Relaxed point defects in OsSbAs (Pmn21)

Each is one defect in a periodic cell, named by the atoms that it adds and removes. Nearby atoms may have rearranged, and its site needn't be the most stable one. Unless it was free, the lattice is the bulk crystal's, which may come from another functional.

One interstitial Os atom (As16Os17Sb16, charge -4), loosely relaxed in r2SCAN+rVV10:
49
Lattice="6.2627 -5.6818 -6.4511 6.2627 5.6818 -6.4511 6.2627 -5.6818 6.4511" pbc="T T T"
Sb 12.544 -0.484 -10.279
Os 10.717 1.516 -9.712
As 9.427 -2.431 -8.73
As 12.546 -2.593 -8.642
Sb 7.829 0.285 -7.256
Sb 11.01 0.517 -7.317
Os 9.7 -1.486 -6.466
Os 12.574 -1.558 -6.424
Os 6.455 4.123 -6.403
Os 6.391 -4.392 -5.571
As 11.025 -3.261 -5.509
As 14.037 -3.247 -5.487
As 7.867 2.383 -5.539
As 7.985 -2.748 -5.417
Sb 12.494 -6.162 -4.06
Sb 15.575 -6.182 -4.088
Sb 9.43 -6.106 -4.112
Sb 9.474 -0.429 -4.065
Sb 12.541 -0.434 -4.063
Sb 6.218 -0.487 -4.028
Os 8.061 -4.074 -3.252
Os 14.045 -4.187 -3.199
Os 11.008 -4.118 -3.19
Os 7.854 1.495 -3.23
Os 4.675 1.551 -3.224
As 9.38 -8.115 -2.33
As 6.234 -2.593 -2.346
As 3.078 -2.458 -2.3
As 9.446 -2.41 -2.263
As 12.484 -8.132 -2.243
As 12.573 -2.461 -2.247
Sb 1.602 0.39 -0.96
Sb 7.825 -5.189 -0.9
Sb 10.918 0.356 -0.863
Sb 10.939 -5.182 -0.805
Sb 4.711 0.431 -0.846
Sb 7.817 0.434 -0.836
Os 9.287 -7.16 -0.02
Os 12.291 -7.21 0.047
Os 3.161 -1.568 -0.006
Os 6.231 -1.564 -0.002
Os 9.194 -1.563 0.009
As 4.707 -3.22 0.94
As 7.78 -3.25 0.92
As 10.95 -3.099 0.92
As 10.64 -8.876 0.966
Sb 9.366 -6.09 2.362
Os 4.705 -4.133 3.223
Os 7.822 -4.122 3.216

One interstitial Os atom (As16Os17Sb16, charge +3, atomic moments summing to 0.9 μB), loosely relaxed in r2SCAN+rVV10:
49
Lattice="6.2627 -5.6818 -6.4511 6.2627 5.6818 -6.4511 6.2627 -5.6818 6.4511" pbc="T T T"
Sb 12.524 -0.62 -10.326
As 9.401 -2.452 -8.794
As 12.524 -2.626 -8.645
Sb 7.828 0.439 -7.326
Sb 10.974 0.462 -7.301
Os 12.525 -1.573 -6.455
Os 9.434 -1.532 -6.49
Os 6.261 4.115 -6.444
Os 6.262 -4.47 -5.682
As 7.842 2.432 -5.557
As 10.988 -3.258 -5.541
As 14.063 -3.258 -5.541
As 7.997 -2.958 -5.342
Sb 9.406 -6.147 -4.111
Sb 12.525 -6.149 -4.091
Sb 15.644 -6.147 -4.11
Sb 12.525 -0.464 -4.102
Sb 6.263 -0.446 -4.068
Sb 9.42 -0.438 -4.089
Os 4.709 -4.152 -3.256
Os 7.815 -4.154 -3.256
Os 10.957 -4.158 -3.246
Os 14.093 -4.158 -3.245
Os 4.688 1.523 -3.25
Os 7.838 1.524 -3.25
As 9.386 -8.133 -2.343
As 12.525 -8.143 -2.343
As 3.115 -2.477 -2.315
As 6.262 -2.455 -2.287
As 9.408 -2.478 -2.315
As 12.524 -2.485 -2.316
Sb 1.599 0.338 -1.034
Sb 10.925 0.338 -1.034
Sb 7.811 -5.219 -0.851
Sb 10.958 -5.243 -0.876
Sb 4.692 0.436 -0.866
Sb 7.833 0.436 -0.866
Os 9.351 -7.213 -0.04
Os 12.525 -7.244 -0.022
Os 3.136 -1.561 -0.03
Os 9.387 -1.562 -0.03
Os 6.262 -1.543 -0.028
As 10.946 -3.25 0.894
As 4.708 -3.222 0.893
As 7.817 -3.221 0.893
As 10.792 -8.638 1.11
Sb 9.367 -6.119 2.361
Os 4.695 -4.132 3.159
Os 7.829 -4.132 3.16

One interstitial Os atom (As16Os17Sb16, charge +1, atomic moments summing to 0.9 μB), loosely relaxed in r2SCAN+rVV10:
49
Lattice="6.2627 -5.6818 -6.4511 6.2627 5.6818 -6.4511 6.2627 -5.6818 6.4511" pbc="T T T"
Sb 12.524 -0.581 -10.371
As 9.388 -2.45 -8.795
As 12.524 -2.609 -8.662
Sb 7.83 0.448 -7.315
Sb 10.976 0.458 -7.315
Os 12.524 -1.582 -6.459
Os 9.439 -1.529 -6.489
Os 6.262 -4.431 -5.678
As 10.985 -3.261 -5.54
As 14.065 -3.26 -5.541
As 7.847 2.437 -5.543
As 8.004 -2.97 -5.341
Sb 12.525 -6.158 -4.093
Sb 9.411 -6.149 -4.118
Sb 15.639 -6.15 -4.117
Sb 12.525 -0.46 -4.123
Sb 6.263 -0.449 -4.059
Sb 9.423 -0.441 -4.086
Os 10.96 -4.163 -3.244
Os 14.089 -4.163 -3.245
Os 4.634 -4.143 -3.237
Os 7.891 -4.144 -3.238
Os 4.67 1.525 -3.247
Os 7.856 1.527 -3.247
As 12.525 -8.156 -2.331
As 9.398 -8.131 -2.344
As 3.1 -2.472 -2.305
As 6.262 -2.47 -2.308
As 9.423 -2.472 -2.304
As 12.524 -2.481 -2.331
Sb 1.571 0.333 -1.015
Sb 10.951 0.334 -1.014
Sb 7.81 -5.223 -0.864
Sb 10.957 -5.234 -0.864
Sb 4.679 0.436 -0.864
Sb 7.847 0.436 -0.864
Os 9.347 -7.21 -0.037
Os 12.526 -7.219 -0.016
Os 3.143 -1.572 -0.03
Os 9.38 -1.574 -0.029
Os 12.523 -1.607 -0.015
Os 6.262 -1.539 -0.037
As 4.711 -3.224 0.891
As 7.813 -3.225 0.891
As 10.941 -3.246 0.909
As 10.785 -8.65 1.11
Sb 9.363 -6.123 2.365
Os 4.7 -4.142 3.16
Os 7.825 -4.142 3.161

One interstitial Os atom (As16Os17Sb16, charge -1, atomic moments summing to 0.9 μB), loosely relaxed in r2SCAN+rVV10:
49
Lattice="6.2627 -5.6818 -6.4511 6.2627 5.6818 -6.4511 6.2627 -5.6818 6.4511" pbc="T T T"
Sb 12.527 -0.473 -10.304
Os 10.72 1.536 -9.702
As 9.419 -2.449 -8.783
As 12.537 -2.591 -8.68
Sb 7.817 0.372 -7.296
Sb 10.979 0.489 -7.334
Os 12.548 -1.566 -6.465
Os 9.577 -1.52 -6.497
Os 6.25 -4.395 -5.631
As 7.828 2.425 -5.552
As 11.018 -3.268 -5.542
As 14.037 -3.264 -5.532
As 8.022 -2.919 -5.396
Sb 9.437 -6.152 -4.125
Sb 12.519 -6.18 -4.103
Sb 15.604 -6.171 -4.118
Sb 9.452 -0.435 -4.106
Sb 12.54 -0.448 -4.117
Sb 6.256 -0.499 -4.04
Os 8.052 -4.12 -3.278
Os 7.847 1.506 -3.25
Os 10.999 -4.164 -3.241
Os 14.046 -4.183 -3.233
Os 4.694 1.515 -3.247
As 6.259 -2.593 -2.356
As 9.392 -8.132 -2.343
As 12.513 -8.149 -2.307
As 3.046 -2.452 -2.307
As 12.529 -2.485 -2.315
As 9.47 -2.441 -2.318
Sb 10.968 0.345 -0.996
Sb 1.564 0.367 -0.979
Sb 7.825 -5.203 -0.907
Sb 10.957 -5.244 -0.863
Sb 4.699 0.417 -0.869
Sb 7.834 0.418 -0.867
Os 9.302 -7.202 -0.042
Os 12.419 -7.24 0.019
Os 3.127 -1.563 -0.031
Os 6.262 -1.57 -0.047
Os 9.391 -1.565 -0.032
Os 12.527 -1.594 -0.011
As 4.704 -3.221 0.89
As 7.822 -3.226 0.884
As 10.957 -3.243 0.91
As 10.702 -8.682 1.112
Sb 9.354 -6.107 2.356
Os 4.711 -4.138 3.169
Os 7.826 -4.129 3.179

One interstitial Sb atom (As16Os16Sb17, charge +1), loosely relaxed in r2SCAN+rVV10:
49
Lattice="6.2627 -5.6818 -6.4511 6.2627 5.6818 -6.4511 6.2627 -5.6818 6.4511" pbc="T T T"
Sb 12.562 -0.421 -10.395
Os 10.72 1.552 -9.755
As 12.538 -2.451 -8.667
As 9.427 -2.391 -8.691
Sb 10.964 0.55 -7.302
Sb 7.803 0.331 -7.205
Os 12.538 -1.479 -6.421
Os 9.638 -1.447 -6.427
Os 6.275 4.191 -6.377
As 8.474 -3.383 -5.67
As 7.831 2.451 -5.5
As 11.108 -3.221 -5.418
As 14.009 -3.182 -5.427
As 6.339 -3.304 -4.61
Sb 9.411 -0.416 -4.058
Sb 9.487 -6.179 -4.024
Sb 15.596 -6.163 -4.024
Sb 12.543 -0.4 -4.036
Sb 6.229 -0.335 -4.042
Sb 12.532 -6.132 -3.916
Os 8.148 -4.153 -3.221
Os 7.839 1.57 -3.176
Os 11.051 -4.102 -3.131
Os 14.05 -4.135 -3.141
Os 4.685 1.585 -3.149
As 9.385 -8.106 -2.263
As 3.074 -2.416 -2.275
As 9.487 -2.399 -2.252
As 12.473 -8.145 -2.19
As 12.56 -2.415 -2.23
Sb 6.275 -2.496 -2.126
Sb 10.934 0.343 -0.916
Sb 1.586 0.366 -0.88
Sb 7.833 -5.165 -0.809
Sb 4.72 0.461 -0.771
Sb 7.818 0.474 -0.774
Sb 10.966 -5.166 -0.75
Os 9.326 -7.123 0.019
Os 3.152 -1.536 0.042
Os 12.262 -7.25 0.094
Os 9.379 -1.525 0.058
Os 6.266 -1.491 0.181
As 10.462 -9.055 0.721
As 4.697 -3.207 0.995
As 7.832 -3.192 1.016
As 10.958 -3.178 1.012
Sb 9.373 -6.074 2.411
Os 4.69 -4.136 3.267
Os 7.834 -4.093 3.313

One interstitial Sb atom (As16Os16Sb17, charge +3), loosely relaxed in r2SCAN+rVV10:
49
Lattice="6.2627 -5.6818 -6.4511 6.2627 5.6818 -6.4511 6.2627 -5.6818 6.4511" pbc="T T T"
Sb 12.537 -0.409 -10.415
Os 10.697 1.537 -9.722
As 9.401 -2.417 -8.717
As 12.537 -2.432 -8.682
Sb 10.956 0.504 -7.284
Sb 7.817 0.463 -7.221
Os 9.44 -1.463 -6.436
Os 12.535 -1.495 -6.425
Os 6.273 4.193 -6.38
Os 6.273 -1.647 -6.345
As 8.314 -3.395 -5.73
As 7.838 2.492 -5.463
As 11.06 -3.184 -5.432
As 14.003 -3.181 -5.426
As 6.251 -3.149 -4.452
Sb 9.481 -6.167 -4.034
Sb 15.588 -6.176 -4.029
Sb 9.404 -0.414 -4.049
Sb 12.538 -0.419 -4.045
Sb 6.278 -0.32 -4.006
Sb 12.534 -6.123 -3.896
Os 8.102 -4.135 -3.276
Os 4.7 1.586 -3.162
Os 7.853 1.588 -3.16
Os 11.021 -4.099 -3.14
Os 14.046 -4.103 -3.14
As 9.412 -8.094 -2.269
As 3.075 -2.403 -2.264
As 9.47 -2.398 -2.269
As 12.54 -8.181 -2.215
As 12.537 -2.407 -2.231
Sb 6.285 -2.547 -2.012
Sb 1.601 0.332 -0.923
Sb 10.949 0.324 -0.934
Sb 7.847 -5.177 -0.838
Sb 10.993 -5.214 -0.769
Sb 4.722 0.484 -0.764
Sb 7.826 0.487 -0.761
Os 9.369 -7.139 0.014
Os 3.163 -1.535 0.049
Os 9.381 -1.536 0.049
Os 6.273 -1.472 0.214
As 10.467 -9.091 0.712
As 4.701 -3.208 1.001
As 7.847 -3.211 1.004
As 10.973 -3.188 0.989
Sb 9.411 -6.099 2.407
Os 4.701 -4.132 3.267
Os 7.849 -4.137 3.27

One interstitial Sb atom (As16Os16Sb17, charge +5), loosely relaxed in r2SCAN+rVV10:
49
Lattice="6.2627 -5.6818 -6.4511 6.2627 5.6818 -6.4511 6.2627 -5.6818 6.4511" pbc="T T T"
Sb 12.612 -0.46 -10.507
As 9.442 -2.443 -8.686
As 12.609 -2.41 -8.725
Sb 7.879 0.433 -7.216
Sb 11.035 0.422 -7.225
Os 6.319 -1.54 -6.438
Os 9.451 -1.535 -6.416
Os 12.598 -1.535 -6.425
Os 6.355 4.138 -6.425
As 13.969 -3.357 -5.692
As 7.931 -3.241 -5.496
As 10.987 -3.214 -5.471
As 7.868 2.473 -5.435
Sb 6.315 -0.369 -4.109
Sb 15.702 -6.203 -4.046
Sb 9.488 -6.131 -3.981
Sb 12.574 -6.121 -4
Sb 9.454 -0.456 -4.045
Sb 12.601 -0.463 -4.032
Os 4.701 -4.185 -3.243
Os 7.932 -4.184 -3.224
Os 11.044 -4.111 -3.182
Os 14.167 -4.12 -3.206
Os 4.793 1.61 -3.171
Os 7.892 1.554 -3.189
As 9.473 -8.164 -2.279
As 12.567 -8.117 -2.267
As 9.461 -2.457 -2.277
Sb 6.339 -2.402 -2.274
As 12.582 -2.438 -2.266
As 3.178 -2.872 -1.718
Sb 7.882 0.344 -0.909
Sb 11.031 0.314 -0.928
Sb 7.874 -5.226 -0.846
Sb 11.05 -5.209 -0.832
Sb 1.64 0.455 -0.817
Sb 4.748 0.489 -0.794
Os 9.467 -7.271 0.043
Os 9.446 -1.553 0.035
Os 3.205 -1.527 0.12
Os 6.293 -1.494 0.103
As 11.212 -9.059 0.737
As 4.797 -3.219 1.02
As 7.846 -3.194 0.955
As 11.054 -3.183 0.953
Sb 9.459 -5.627 2.099
As 9.468 -8.12 2.382
Os 4.767 -4.159 3.259
Os 7.846 -4.103 3.277

One interstitial Sb atom (As16Os16Sb17, charge -1), loosely relaxed in r2SCAN+rVV10:
49
Lattice="6.2627 -5.6818 -6.4511 6.2627 5.6818 -6.4511 6.2627 -5.6818 6.4511" pbc="T T T"
Sb 12.529 -0.39 -10.483
Os 10.714 1.518 -9.725
As 12.524 -2.585 -8.857
As 9.28 -2.386 -8.756
Sb 10.906 0.389 -7.294
Sb 7.814 0.467 -7.335
Os 9.329 -1.551 -6.469
Os 12.523 -1.562 -6.528
Os 6.266 4.144 -6.441
As 7.981 -3.352 -5.682
As 10.983 -3.22 -5.574
As 14.064 -3.22 -5.575
As 7.909 2.501 -5.541
Sb 6.262 0.28 -4.318
Sb 9.467 -6.138 -4.107
Sb 12.527 -6.097 -4.072
Sb 15.586 -6.142 -4.104
Sb 9.431 -0.459 -4.096
Sb 12.523 -0.462 -4.143
Sb 6.257 -2.308 -3.813
Os 8.077 -4.157 -3.275
Os 4.386 1.602 -3.253
Os 8.137 1.604 -3.252
Os 11.008 -4.107 -3.247
Os 14.048 -4.108 -3.249
As 9.502 -8.065 -2.306
As 12.523 -8.134 -2.31
As 3.075 -2.414 -2.325
As 9.453 -2.411 -2.325
As 12.528 -2.429 -2.317
As 6.265 -3.354 -1.553
Sb 10.97 -5.213 -0.881
Sb 1.561 0.357 -0.939
Sb 10.966 0.354 -0.939
Sb 4.71 0.453 -0.928
Sb 7.82 0.452 -0.929
Sb 7.878 -5.296 -0.844
Os 9.452 -7.23 -0.019
Os 12.521 -7.236 -0.01
Os 3.164 -1.517 -0.036
Os 6.265 -1.531 0.035
Os 9.365 -1.518 -0.034
As 10.803 -9.034 0.763
As 10.884 -3.179 0.912
As 4.68 -3.203 0.975
As 7.851 -3.206 0.973
Sb 9.351 -6.139 2.356
Os 4.754 -4.139 3.215
Os 7.766 -4.141 3.213

One interstitial Sb atom (As16Os16Sb17, charge -3), loosely relaxed in r2SCAN+rVV10:
49
Lattice="6.2627 -5.6818 -6.4511 6.2627 5.6818 -6.4511 6.2627 -5.6818 6.4511" pbc="T T T"
Sb 12.384 -0.459 -10.575
As 9.342 -2.462 -8.738
As 12.368 -2.362 -8.748
Sb 7.799 0.53 -7.278
Sb 10.924 0.46 -7.326
Os 6.3 -1.543 -6.456
Os 9.356 -1.538 -6.457
Os 12.431 -1.54 -6.45
As 7.646 -3.393 -5.715
As 11.085 -3.334 -5.652
As 14.082 -3.2 -5.55
As 7.737 2.725 -5.593
Sb 9.345 0.358 -4.353
Sb 12.575 -6.119 -4.091
Sb 15.6 -6.081 -4.053
Sb 12.521 -0.458 -4.066
Sb 6.213 -0.428 -4.082
Sb 9.39 -6.065 -4.047
Sb 9.317 -2.272 -3.815
Os 7.546 -4.177 -3.285
Os 11.161 -4.151 -3.263
Os 7.489 1.655 -3.256
Os 4.626 -4.108 -3.235
Os 14.106 -4.076 -3.206
Os 4.601 1.552 -3.224
As 9.372 -8.243 -2.406
As 12.617 -8.074 -2.286
As 3.146 -2.413 -2.273
As 6.194 -2.413 -2.311
As 12.496 -2.395 -2.287
As 9.345 -3.344 -1.564
Sb 1.535 0.182 -0.879
Sb 4.706 0.404 -0.929
Sb 7.812 0.481 -0.932
Sb 10.877 0.49 -0.917
Sb 7.75 -5.289 -0.833
Sb 10.975 -5.297 -0.833
Os 9.371 -7.232 -0.054
Os 3.36 -1.512 0.021
Os 6.307 -1.504 -0.025
Os 12.197 -1.517 -0.029
Os 9.297 -1.536 0.064
As 10.908 -8.892 0.9
As 4.815 -3.202 0.917
As 7.781 -3.212 1.013
As 10.888 -3.238 0.988
Sb 9.372 -6.147 2.342
Os 7.857 -4.174 3.249
Os 4.978 -4.068 3.214

One interstitial Sb atom (As16Os16Sb17, charge +2, atomic moments summing to 0.9 μB), loosely relaxed in r2SCAN+rVV10:
49
Lattice="6.2627 -5.6818 -6.4511 6.2627 5.6818 -6.4511 6.2627 -5.6818 6.4511" pbc="T T T"
Sb 12.549 -0.426 -10.399
Os 10.703 1.547 -9.74
As 9.409 -2.401 -8.709
As 12.533 -2.448 -8.666
Sb 10.961 0.532 -7.294
Sb 7.806 0.415 -7.211
Os 12.537 -1.485 -6.42
Os 9.535 -1.45 -6.435
Os 6.276 4.191 -6.378
As 8.423 -3.399 -5.695
As 7.835 2.477 -5.476
As 11.088 -3.199 -5.42
As 14.003 -3.182 -5.422
As 6.304 -3.301 -4.568
Sb 9.404 -0.411 -4.054
Sb 9.486 -6.173 -4.027
Sb 15.587 -6.167 -4.031
Sb 12.537 -0.406 -4.038
Sb 6.253 -0.337 -4.019
Sb 12.532 -6.127 -3.913
Os 8.132 -4.145 -3.242
Os 4.692 1.587 -3.153
Os 7.843 1.582 -3.163
Os 11.038 -4.099 -3.136
Os 14.046 -4.118 -3.135
As 9.399 -8.095 -2.264
As 3.073 -2.409 -2.267
As 9.478 -2.397 -2.26
As 12.507 -8.162 -2.2
As 12.545 -2.407 -2.231
Sb 6.272 -2.496 -2.102
Sb 1.591 0.35 -0.901
Sb 10.941 0.338 -0.919
Sb 7.839 -5.165 -0.823
Sb 10.991 -5.196 -0.759
Sb 4.721 0.473 -0.765
Sb 7.823 0.479 -0.766
Os 9.343 -7.124 0.018
Os 3.16 -1.534 0.047
Os 12.405 -7.291 0.106
Os 9.383 -1.531 0.053
Os 6.271 -1.489 0.189
As 10.448 -9.065 0.72
As 4.701 -3.207 0.997
As 7.838 -3.201 1.007
As 10.967 -3.185 1.001
Sb 9.392 -6.084 2.412
Os 4.693 -4.132 3.271
Os 7.84 -4.114 3.291

One interstitial Sb atom (As16Os16Sb17, charge +4, atomic moments summing to 0.8 μB), relaxed in r2SCAN+rVV10:
49
Lattice="6.2627 -5.6818 -6.4511 6.2627 5.6818 -6.4511 6.2627 -5.6818 6.4511" pbc="T T T"
Sb 12.607 -0.455 -10.514
As 9.445 -2.44 -8.691
As 12.613 -2.411 -8.724
As 9.446 2.632 -8.06
Sb 7.878 0.439 -7.214
Sb 11.029 0.426 -7.225
Os 6.303 -1.548 -6.436
Os 9.448 -1.532 -6.425
Os 12.61 -1.542 -6.427
Os 6.358 4.139 -6.43
As 14.01 -3.34 -5.681
As 7.921 -3.244 -5.516
As 10.995 -3.216 -5.493
As 7.867 2.483 -5.415
Sb 15.7 -6.197 -4.054
Sb 9.457 -0.455 -4.05
Sb 6.314 -0.369 -4.108
Sb 9.487 -6.128 -3.978
Sb 12.575 -6.114 -4.006
Sb 12.608 -0.461 -4.035
Os 4.7 -4.174 -3.272
Os 7.927 -4.181 -3.235
Os 11.042 -4.106 -3.194
Os 14.163 -4.108 -3.234
Os 4.796 1.617 -3.179
Os 7.891 1.551 -3.187
As 9.474 -8.17 -2.274
As 12.567 -8.117 -2.265
As 9.458 -2.453 -2.286
Sb 6.333 -2.402 -2.278
As 12.586 -2.436 -2.274
Sb 7.878 -5.231 -0.859
Sb 11.033 0.326 -0.915
Sb 7.882 0.357 -0.896
Sb 11.042 -5.214 -0.849
Sb 1.66 0.436 -0.836
Sb 4.734 0.471 -0.812
Os 9.465 -7.28 0.025
Os 9.447 -1.552 0.03
Os 3.207 -1.529 0.147
Os 6.292 -1.494 0.1
As 11.167 -9.044 0.75
As 7.849 -3.193 0.946
As 11.054 -3.183 0.943
As 4.799 -3.212 1.04
Sb 9.46 -5.597 2.046
As 9.466 -8.051 2.502
Os 4.774 -4.161 3.262
Os 7.849 -4.096 3.271

One interstitial Sb atom (As16Os16Sb17, charge -2, atomic moments summing to 0.9 μB), loosely relaxed in r2SCAN+rVV10:
49
Lattice="6.2627 -5.6818 -6.4511 6.2627 5.6818 -6.4511 6.2627 -5.6818 6.4511" pbc="T T T"
Sb 12.404 -0.449 -10.575
As 9.34 -2.46 -8.74
As 12.366 -2.365 -8.748
Sb 7.792 0.533 -7.286
Sb 10.934 0.463 -7.334
Os 6.301 -1.544 -6.458
Os 9.356 -1.535 -6.461
Os 12.425 -1.545 -6.452
As 7.676 -3.383 -5.729
As 11.047 -3.326 -5.668
As 14.071 -3.204 -5.554
As 7.728 2.719 -5.6
Sb 9.344 0.405 -4.387
Sb 9.394 -6.15 -4.058
Sb 12.56 -6.099 -4.093
Sb 12.517 -0.467 -4.066
Sb 6.214 -0.434 -4.083
Sb 15.6 -6.073 -4.043
Sb 9.309 -2.197 -3.795
Os 7.644 -4.174 -3.29
Os 11.054 -4.138 -3.271
Os 7.485 1.653 -3.257
Os 4.648 -4.107 -3.24
Os 14.087 -4.073 -3.21
Os 4.598 1.547 -3.222
As 9.372 -8.267 -2.391
As 12.616 -8.074 -2.289
As 3.149 -2.419 -2.279
As 6.215 -2.426 -2.313
As 12.479 -2.408 -2.287
As 9.345 -3.317 -1.527
Sb 1.537 0.175 -0.882
Sb 4.704 0.396 -0.93
Sb 7.812 0.485 -0.933
Sb 10.878 0.488 -0.921
Sb 7.763 -5.291 -0.818
Sb 10.96 -5.296 -0.817
Os 9.373 -7.244 -0.053
Os 3.364 -1.527 0.025
Os 6.315 -1.505 -0.024
Os 12.194 -1.52 -0.027
Os 9.298 -1.525 0.08
As 10.917 -8.901 0.894
As 4.833 -3.211 0.911
As 7.781 -3.206 1.028
As 10.885 -3.229 1.005
Sb 9.37 -6.156 2.34
Os 4.982 -4.072 3.213
Os 7.857 -4.18 3.251

One interstitial Sb atom (As16Os16Sb17, charge -4, atomic moments summing to 0.8 μB), loosely relaxed in r2SCAN+rVV10:
49
Lattice="6.2627 -5.6818 -6.4511 6.2627 5.6818 -6.4511 6.2627 -5.6818 6.4511" pbc="T T T"
Sb 12.38 -0.461 -10.574
As 9.344 -2.459 -8.736
As 12.366 -2.362 -8.744
Sb 7.783 0.539 -7.274
Sb 10.932 0.468 -7.322
Os 6.321 -1.543 -6.452
Os 9.362 -1.53 -6.46
Os 12.405 -1.536 -6.449
As 7.648 -3.399 -5.718
As 11.081 -3.343 -5.661
As 14.074 -3.188 -5.557
As 7.733 2.724 -5.591
Sb 9.348 0.352 -4.356
Sb 12.577 -6.122 -4.092
Sb 15.598 -6.078 -4.057
Sb 12.515 -0.457 -4.068
Sb 6.22 -0.428 -4.083
Sb 9.389 -6.052 -4.042
Sb 9.319 -2.287 -3.818
Os 7.535 -4.182 -3.283
Os 11.172 -4.152 -3.264
Os 7.495 1.657 -3.251
Os 4.627 -4.107 -3.238
Os 14.1 -4.074 -3.209
Os 4.602 1.551 -3.226
As 9.373 -8.234 -2.399
As 12.622 -8.074 -2.28
As 3.144 -2.417 -2.272
As 6.194 -2.413 -2.312
As 12.495 -2.392 -2.288
As 9.345 -3.357 -1.565
Sb 1.53 0.177 -0.88
Sb 4.712 0.396 -0.932
Sb 7.808 0.485 -0.924
Sb 10.88 0.492 -0.914
Sb 7.736 -5.302 -0.836
Sb 10.995 -5.299 -0.834
Os 9.372 -7.223 -0.05
Os 3.358 -1.513 0.025
Os 6.308 -1.508 -0.025
Os 12.195 -1.515 -0.028
Os 9.296 -1.539 0.062
As 10.916 -8.885 0.892
As 4.816 -3.2 0.921
As 7.776 -3.217 1.009
As 10.892 -3.238 0.986
Sb 9.372 -6.147 2.339
Os 7.859 -4.175 3.249
Os 4.977 -4.064 3.218

One interstitial As atom (As17Os16Sb16, charge +1), relaxed in r2SCAN+rVV10:
49
Lattice="6.2627 -5.6818 -6.4511 6.2627 5.6818 -6.4511 6.2627 -5.6818 6.4511" pbc="T T T"
Sb 12.516 -0.355 -10.502
Os 10.73 1.57 -9.707
As 9.4 -2.422 -8.768
As 12.512 -2.411 -8.773
Sb 7.844 0.472 -7.317
Sb 10.914 0.462 -7.291
Os 9.438 -1.528 -6.467
Os 12.497 -1.507 -6.48
Os 6.52 -1.607 -6.43
As 8.156 -3.403 -5.73
As 11.031 -3.224 -5.518
As 14.001 -3.249 -5.528
As 7.838 2.492 -5.532
Sb 6.274 -0.084 -4.335
Sb 9.432 -6.153 -4.082
Sb 15.628 -6.13 -4.098
As 6.266 -2.656 -4.136
Sb 9.41 -0.438 -4.074
Sb 12.505 -0.419 -4.098
Sb 12.532 -6.135 -4.041
Os 8.055 -4.111 -3.285
Os 11.005 -4.153 -3.222
Os 14.045 -4.125 -3.231
Os 4.659 1.564 -3.242
Os 7.855 1.569 -3.225
As 9.354 -8.088 -2.294
As 12.561 -8.143 -2.294
As 3.058 -2.406 -2.317
As 9.477 -2.419 -2.311
As 12.513 -2.441 -2.309
As 6.255 -2.989 -1.818
Sb 1.58 0.34 -0.962
Sb 4.713 0.438 -0.863
Sb 7.793 0.441 -0.86
Sb 10.947 0.391 -0.909
Sb 10.955 -5.352 -0.837
Sb 7.835 -5.186 -0.839
Os 9.146 -7.197 -0.026
Os 6.257 -1.56 0.046
Os 3.142 -1.535 -0.013
Os 9.38 -1.523 -0.017
Os 12.516 -1.515 -0.007
As 10.75 -8.869 0.659
As 10.939 -3.22 0.88
As 4.657 -3.21 0.97
As 7.861 -3.206 0.969
Sb 9.356 -6.132 2.346
Os 4.686 -4.108 3.247
Os 7.837 -4.133 3.214

One interstitial As atom (As17Os16Sb16, charge +3), relaxed in r2SCAN+rVV10:
49
Lattice="6.2627 -5.6818 -6.4511 6.2627 5.6818 -6.4511 6.2627 -5.6818 6.4511" pbc="T T T"
Sb 12.513 -0.495 -10.535
As 9.394 -2.43 -8.767
As 12.509 -2.457 -8.732
Sb 10.945 0.44 -7.267
Sb 7.889 0.478 -7.336
Os 6.523 -1.576 -6.466
Os 9.432 -1.546 -6.453
Os 12.491 -1.534 -6.457
As 8.079 -3.406 -5.742
As 14.023 -3.264 -5.533
As 11.005 -3.242 -5.515
As 7.868 2.483 -5.546
Sb 6.278 0.07 -4.467
As 6.269 -2.439 -4.152
Sb 9.401 -6.142 -4.086
Sb 15.651 -6.119 -4.089
Sb 9.395 -0.454 -4.057
Sb 12.505 -0.446 -4.083
Sb 12.53 -6.126 -4.017
Os 7.813 -4.114 -3.271
Os 10.947 -4.164 -3.224
Os 4.702 -4.119 -3.247
Os 14.097 -4.134 -3.238
Os 4.649 1.563 -3.232
Os 7.865 1.58 -3.221
As 12.564 -8.152 -2.308
As 9.362 -8.086 -2.293
As 9.423 -2.458 -2.301
As 12.511 -2.47 -2.318
As 3.11 -2.444 -2.319
As 6.248 -2.849 -1.79
Sb 1.579 0.317 -0.971
Sb 4.709 0.449 -0.858
Sb 10.955 0.374 -0.914
Sb 7.808 0.45 -0.863
Sb 10.925 -5.353 -0.847
Sb 7.799 -5.2 -0.812
Os 9.143 -7.2 -0.019
Os 3.163 -1.543 -0.013
Os 9.371 -1.527 -0.008
Os 12.518 -1.549 -0.009
Os 6.261 -1.531 0.075
As 10.81 -8.853 0.637
As 10.915 -3.23 0.872
As 4.67 -3.215 0.982
As 7.856 -3.209 0.982
Sb 9.374 -6.147 2.354
Os 7.838 -4.148 3.217
Os 4.686 -4.118 3.25
